Relaxed structures from a DFT study of the aqueous oxidation of the Si-Ge bond of SiH2(GeH3)-GeH3 (a cluster model of SiGe) by H2O2 with NH3; 3 further explicit waters, its parts already together

They can include metastable forms and fragments. Learned potentials proposed many of the starting structures.

The reactants' complex (2 Ge, 19 H, 1 N, 5 O and 1 Si atoms, singlet), relaxed in B3LYP-D4 in a continuum of water:
28
pbc="F F F"
Ge -0.24 2.701 -1.037
Si 1.111 1.58 0.584
Ge 3.17 0.902 -0.424
O -2.101 -0.794 -0.75
O -2.537 -2.053 -0.195
N -2.744 0.846 1.227
O -0.588 -2.576 1.593
O 1.675 -2.58 0.079
O 0.333 -1.28 -1.895
H -0.712 1.715 -2.124
H -1.486 3.353 -0.401
H 0.579 3.814 -1.725
H 1.401 2.503 1.716
H 0.393 0.402 1.13
H 4.133 2.104 -0.536
H 3.871 -0.2 0.4
H 2.928 0.354 -1.845
H -2.339 -0.119 -0.001
H -1.81 -2.28 0.451
H -2.138 0.684 2.035
H -3.706 0.701 1.544
H -2.656 1.836 0.986
H 0.279 -2.613 1.111
H -0.69 -3.448 2.002
H 2.388 -2.025 0.43
H 1.279 -2.056 -0.665
H -0.523 -1.016 -1.477
H 0.731 -0.455 -2.212

The products' complex (2 Ge, 19 H, 1 N, 5 O and 1 Si atoms, singlet), relaxed in B3LYP-D4 in a continuum of water:
28
pbc="F F F"
Ge 2.115 -1.257 1.858
Si 1.885 -1.298 -0.533
Ge 0.825 2.894 -0.018
O 0.422 -0.754 -0.952
O -0.368 1.522 0.075
N -1.698 -1.63 0.447
O -1.038 -0.632 -3.135
O -2.528 1.291 -1.684
O -1.36 0.489 2.357
H 1.018 -2.111 2.542
H 1.969 0.173 2.433
H 3.475 -1.801 2.361
H 2.996 -0.483 -1.114
H 2.13 -2.704 -0.983
H 0.353 3.886 1.054
H 2.22 2.323 0.281
H 0.748 3.494 -1.433
H -0.525 -0.234 -3.853
H -0.01 0.673 -0.341
H -1.606 -2.595 0.777
H -2.569 -1.539 -0.086
H -0.86 -1.358 -0.162
H -0.4 -0.706 -2.363
H -1.714 -0.977 1.259
H -2.089 0.638 -2.273
H -1.832 1.487 -1.018
H -0.609 0.248 2.921
H -0.951 0.962 1.584

An intermediate (2 Ge, 19 H, 1 N, 5 O and 1 Si atoms, singlet), relaxed in B3LYP-D4 in a continuum of water:
28
pbc="F F F"
Ge -3.33 -1.936 -1.865
Si -1.058 -1.003 -1.175
Ge -1.806 -0.697 1.098
O 1.593 -0.268 -1.645
O 0.592 -0.294 -0.583
N 2.088 -1.024 1.595
O 0.628 2.227 0.425
O 1.489 2.437 -2.204
O 2.229 1.627 2.592
H -3.805 -3.278 -1.204
H -4.598 -1.028 -1.681
H -3.419 -2.29 -3.394
H -1.177 0.077 -2.196
H -0.394 -2.265 -1.608
H -2.355 -2.038 1.644
H -0.785 -0.179 2.143
H -2.999 0.291 1.122
H 1.588 0.685 -1.92
H 1.492 -0.849 0.741
H 2.999 -1.406 1.322
H 1.618 -1.689 2.218
H 2.216 -0.11 2.087
H 0.525 1.29 0.109
H -0.269 2.526 0.64
H 1.202 2.62 -1.281
H 2.363 2.85 -2.284
H 1.752 1.778 3.421
H 1.621 1.949 1.882

An intermediate (2 Ge, 19 H, 1 N, 5 O and 1 Si atoms, singlet), relaxed in B3LYP-D4 in a continuum of water:
28
pbc="F F F"
Ge -2.259 0.595 -3.288
Si -1.272 1.658 -1.391
Ge 3.341 1.172 -0.119
O -0.412 0.509 -0.461
O 0.618 -0.056 -1.323
N 0.598 0.669 2.268
O -1.709 -1.737 0.732
O -0.555 -1.707 3.222
O 0.522 -2.833 -0.693
H -1.201 0.275 -4.359
H -2.938 -0.714 -2.841
H -3.323 1.525 -3.903
H -0.348 2.758 -1.754
H -2.274 2.124 -0.402
H 3.443 1.096 1.478
H 3.761 2.706 -0.222
H 4.797 0.584 -0.388
H -2.659 -1.764 0.542
H 1.494 0.36 -0.946
H 1.627 0.7 2.238
H 0.252 1.482 2.788
H 0.263 -0.217 2.72
H -1.374 -0.92 0.306
H 0.243 0.7 1.294
H 0.042 -2.468 3.284
H -1.038 -1.827 2.369
H 0.667 -1.904 -0.969
H -0.306 -2.765 -0.18
